Relaxed structures: Pmc21 AlInN2(010) [wurtzite (10-10)] on I4/mmm Tb2O2Te(101)

4 cells of AlInN2(010) on 3 of Tb2O2Te(101), with [100] along [1-1-1]; the film is strained by +4.8% and +3.5% in the plane and −2.6% along its normal. The learned potential PET-MAD placed the film on the substrate, for up to three pairs of terminations. DFT then relaxed up to 6 Å on each side of the interface, with the rest of the substrate held and the rest of the film rigid, and the same atoms of each slab alone.

The interface (32 Al, 32 In, 64 N, 36 O, 36 Tb and 18 Te atoms), relaxed in r2SCAN+rVV10:
218
Lattice="1.9586 6.5192 0 -11.7513 0 0 0 0 56" pbc="T T F"
Tb -7.833 1.574 6.533
Tb -3.916 1.574 6.533
Tb 0.001 1.574 6.533
O -9.792 2.525 6.537
O -5.875 2.525 6.537
O -1.958 2.525 6.537
Te -7.837 5.758 7.503
Te -3.92 5.758 7.503
Te -0.003 5.758 7.503
O -7.834 2.284 8.504
O -3.917 2.284 8.504
O 0 2.284 8.504
Tb -9.793 3.325 8.693
Tb -5.876 3.325 8.693
Tb -1.959 3.325 8.693
Tb -7.834 0.651 10.04
Tb -3.917 0.651 10.04
Tb 0 0.651 10.04
O -9.792 1.739 10.312
O -5.875 1.739 10.312
O -1.958 1.739 10.312
Te -7.834 4.707 11.236
Te -3.917 4.707 11.236
Te 0 4.707 11.236
O -7.834 1.153 12.17
O -3.917 1.153 12.17
O 0 1.153 12.17
Tb -9.793 2.199 12.499
Tb -5.876 2.199 12.499
Tb -1.958 2.199 12.499
Tb -9.793 6.038 13.708
Tb -5.876 6.038 13.708
Tb -1.959 6.038 13.708
O -9.793 0.565 14.038
O -5.876 0.565 14.038
O -1.959 0.565 14.038
Te -7.834 3.53 14.972
Te -3.917 3.53 14.972
Te 0 3.53 14.972
O -9.793 6.496 15.906
O -5.876 6.496 15.906
O -1.958 6.496 15.906
Tb -9.793 1.022 16.235
Tb -5.876 1.022 16.235
Tb -1.959 1.022 16.235
Tb -9.793 4.862 17.444
Tb -5.876 4.862 17.444
Tb -1.959 4.862 17.444
O -7.834 5.907 17.774
O -3.917 5.907 17.774
O 0 5.907 17.774
Te -7.834 2.354 18.708
Te -3.917 2.354 18.708
Te 0 2.354 18.708
O -9.793 5.319 19.642
O -5.876 5.319 19.642
O -1.959 5.319 19.642
Tb -7.834 6.365 19.971
Tb -3.917 6.365 19.971
Tb 0 6.365 19.971
Tb -9.793 3.685 21.18
Tb -5.876 3.685 21.18
Tb -1.958 3.685 21.18
O -7.834 4.731 21.51
O -3.917 4.731 21.51
O 0 4.731 21.51
Te -0.005 1.224 22.27
Te -7.787 1.179 22.439
Te -3.939 1.125 22.734
O -9.783 4.184 23.323
O -1.982 4.079 23.428
O -5.858 4.181 23.395
Tb -7.848 5.324 23.615
Tb -3.898 5.173 23.717
Tb 0.001 5.124 23.771
Tb -9.673 2.469 24.741
Tb -1.996 2.494 25.057
Tb -5.969 2.732 25.139
O -7.858 3.784 25.138
O 0.062 3.402 25.213
O -3.941 3.592 25.378
Te -11.682 0.176 25.868
Te -7.657 0.197 26.183
Te -1.608 6.293 26.539
O -9.449 2.812 26.884
Tb -8.238 4.494 27.202
O -6.186 3.599 27.314
O -1.995 2.909 27.355
Tb 0.329 3.168 27.435
Tb -3.879 4.255 27.476
In -7.745 0.451 29.118
N -10.175 4.706 29.133
In -0.563 5.517 29.176
N -11.25 1.618 29.294
In -1.683 2.175 29.385
N -3.749 6.25 29.395
N -4.448 3.091 29.514
In -6.504 3.589 29.503
Al -9.182 6.276 29.978
Al -4.683 1.236 30.117
Al -10.076 2.962 30.102
N -7.247 5.61 30.083
N -8.172 2.349 30.159
N -2.854 0.724 30.33
N -1.786 4.111 30.308
Al -3.639 4.626 30.359
N -5.546 1.561 31.823
N 0.898 3.224 31.829
N 1.839 6.452 31.761
Al -7.403 2.095 31.927
Al -6.428 5.418 31.912
Al -1.961 0.492 31.972
Al -0.944 3.795 31.96
N -4.577 4.845 31.959
N -8.443 0.662 32.722
N -2.005 2.307 32.733
N -7.428 3.918 32.703
In -10.576 1.325 32.808
In -4.192 2.917 32.832
In -9.546 4.601 32.821
N -1.038 5.571 32.772
In -3.193 6.229 32.86
In -7.852 0.508 34.837
In -1.487 2.137 34.837
In -6.873 3.767 34.837
In -0.507 5.397 34.837
N -11.081 1.488 34.927
N -4.715 3.118 34.927
N -10.101 4.748 34.927
N -3.736 6.378 34.927
Al -4.668 1.323 35.733
Al -10.054 2.952 35.733
Al -3.689 4.582 35.733
Al -9.075 6.212 35.733
N -2.812 0.753 35.857
N -8.198 2.383 35.857
N -1.833 4.013 35.857
N -7.219 5.643 35.857
N -5.506 1.568 37.417
N 0.859 3.198 37.417
N -4.527 4.828 37.417
N 1.838 6.458 37.417
Al -1.974 0.51 37.542
Al -7.36 2.139 37.542
Al -0.995 3.769 37.542
Al -6.381 5.399 37.542
N -8.388 0.675 38.348
N -2.022 2.305 38.348
N -7.408 3.935 38.348
N -1.043 5.564 38.348
In -10.546 1.323 38.44
In -4.18 2.952 38.44
In -9.566 4.582 38.44
In -3.201 6.212 38.44
In -7.852 0.508 40.451
N -11.081 1.488 40.542
In -1.487 2.137 40.451
N -4.715 3.118 40.542
In -6.873 3.767 40.451
N -10.101 4.748 40.542
In -0.507 5.397 40.451
N -3.736 6.378 40.542
Al -4.668 1.323 41.347
Al -10.054 2.952 41.347
Al -3.689 4.582 41.347
Al -9.075 6.212 41.347
N -2.812 0.753 41.472
N -8.198 2.383 41.472
N -1.833 4.013 41.472
N -7.219 5.643 41.472
N -5.506 1.568 43.032
N 0.859 3.198 43.032
N -4.527 4.828 43.032
N 1.838 6.458 43.032
Al -1.974 0.51 43.157
Al -7.36 2.139 43.157
Al -0.995 3.769 43.157
Al -6.381 5.399 43.157
N -8.388 0.675 43.962
N -2.022 2.305 43.962
N -7.408 3.935 43.962
N -1.043 5.564 43.962
In -10.546 1.323 44.054
In -4.18 2.952 44.054
In -9.566 4.582 44.054
In -3.201 6.212 44.054
In -7.875 0.516 46.071
In -1.51 2.146 46.071
In -6.896 3.776 46.071
In -0.531 5.406 46.071
N -11.098 1.49 46.15
N -4.733 3.119 46.15
N -10.119 4.749 46.15
N -3.754 6.379 46.15
Al -4.672 1.323 46.891
Al -10.058 2.953 46.891
Al -3.693 4.582 46.891
Al -9.079 6.212 46.891
N -2.826 0.763 47.072
N -8.212 2.393 47.072
N -1.846 4.023 47.072
N -7.232 5.653 47.072
N -5.487 1.57 48.648
N 0.878 3.2 48.648
N -4.508 4.83 48.648
N 1.857 6.46 48.648
Al -1.973 0.506 48.837
Al -7.359 2.136 48.837
Al -0.994 3.766 48.837
Al -6.38 5.396 48.837
In -10.328 1.259 49.368
In -3.962 2.889 49.368
In -9.348 4.518 49.368
In -2.983 6.148 49.368
N -8.357 0.66 49.524
N -1.992 2.29 49.524
N -7.378 3.92 49.524
N -1.013 5.549 49.524

The strained slab of Pmc21 AlInN2(010) [wurtzite (10-10)] alone (32 Al, 32 In and 64 N atoms), relaxed in r2SCAN+rVV10:
128
Lattice="1.9586 6.5192 0 -11.7513 0 0 0 0 33.6" pbc="T T F"
N -11.051 1.492 6.723
N -4.686 3.122 6.723
N -10.072 4.752 6.723
N -3.707 6.381 6.723
In -7.643 0.463 6.856
In -1.278 2.092 6.856
In -6.664 3.722 6.856
In -0.299 5.352 6.856
Al -4.669 1.339 7.393
Al -10.055 2.969 7.393
Al -3.69 4.599 7.393
Al -9.075 6.229 7.393
N -2.794 0.771 7.591
N -8.18 2.401 7.591
N -1.815 4.031 7.591
N -7.201 5.661 7.591
N -5.515 1.596 9.171
N 0.85 3.225 9.171
N -4.536 4.855 9.171
N 1.829 6.485 9.171
Al -1.975 0.524 9.339
Al -7.361 2.154 9.339
Al -0.996 3.784 9.339
Al -6.382 5.413 9.339
N -8.403 0.69 10.091
N -2.038 2.32 10.091
N -7.423 3.95 10.091
N -1.058 5.579 10.091
In -10.563 1.346 10.16
In -4.197 2.976 10.16
In -9.583 4.606 10.16
In -3.218 6.236 10.16
In -7.849 0.523 12.189
In -1.483 2.153 12.189
In -6.869 3.783 12.189
In -0.504 5.412 12.189
N -11.077 1.504 12.28
N -4.712 3.133 12.28
N -10.098 4.763 12.28
N -3.733 6.393 12.28
Al -4.665 1.338 13.085
Al -10.051 2.968 13.085
Al -3.686 4.598 13.085
Al -9.072 6.227 13.085
N -2.809 0.769 13.21
N -8.195 2.399 13.21
N -1.83 4.028 13.21
N -7.216 5.658 13.21
N -5.503 1.584 14.77
N 0.862 3.213 14.77
N -4.524 4.843 14.77
N 1.841 6.473 14.77
Al -1.971 0.525 14.895
Al -7.357 2.155 14.895
Al -0.991 3.785 14.895
Al -6.377 5.415 14.895
N -8.384 0.691 15.7
N -2.019 2.32 15.7
N -7.405 3.95 15.7
N -1.04 5.58 15.7
In -10.542 1.338 15.792
In -4.177 2.968 15.792
In -9.563 4.598 15.792
In -3.197 6.227 15.792
In -7.849 0.523 17.804
In -1.483 2.153 17.804
In -6.869 3.783 17.804
In -0.504 5.412 17.804
N -11.077 1.504 17.894
N -4.712 3.133 17.894
N -10.098 4.763 17.894
N -3.733 6.393 17.894
Al -4.665 1.338 18.7
Al -10.051 2.968 18.7
Al -3.686 4.598 18.7
Al -9.072 6.227 18.7
N -2.809 0.769 18.824
N -8.195 2.399 18.824
N -1.83 4.028 18.824
N -7.216 5.658 18.824
N -5.503 1.584 20.384
N 0.862 3.213 20.384
N -4.524 4.843 20.384
N 1.841 6.473 20.384
Al -1.971 0.525 20.509
Al -7.357 2.155 20.509
Al -0.991 3.785 20.509
Al -6.377 5.415 20.509
N -8.384 0.691 21.315
N -2.019 2.32 21.315
N -7.405 3.95 21.315
N -1.04 5.58 21.315
In -10.542 1.338 21.406
In -4.177 2.968 21.406
In -9.563 4.598 21.406
In -3.197 6.227 21.406
In -7.872 0.532 23.423
In -1.507 2.162 23.423
In -6.893 3.791 23.423
In -0.527 5.421 23.423
N -11.095 1.505 23.502
N -4.73 3.135 23.502
N -10.116 4.765 23.502
N -3.751 6.394 23.502
Al -4.669 1.338 24.244
Al -10.055 2.968 24.244
Al -3.689 4.598 24.244
Al -9.075 6.228 24.244
N -2.822 0.779 24.425
N -8.208 2.409 24.425
N -1.843 4.038 24.425
N -7.229 5.668 24.425
N -5.484 1.586 26.001
N 0.881 3.216 26.001
N -4.505 4.845 26.001
N 1.861 6.475 26.001
Al -1.97 0.522 26.19
Al -7.356 2.151 26.19
Al -0.99 3.781 26.19
Al -6.376 5.411 26.19
In -10.324 1.274 26.721
In -3.959 2.904 26.721
In -9.345 4.534 26.721
In -2.98 6.164 26.721
N -8.354 0.675 26.877
N -1.988 2.305 26.877
N -7.375 3.935 26.877
N -1.009 5.565 26.877
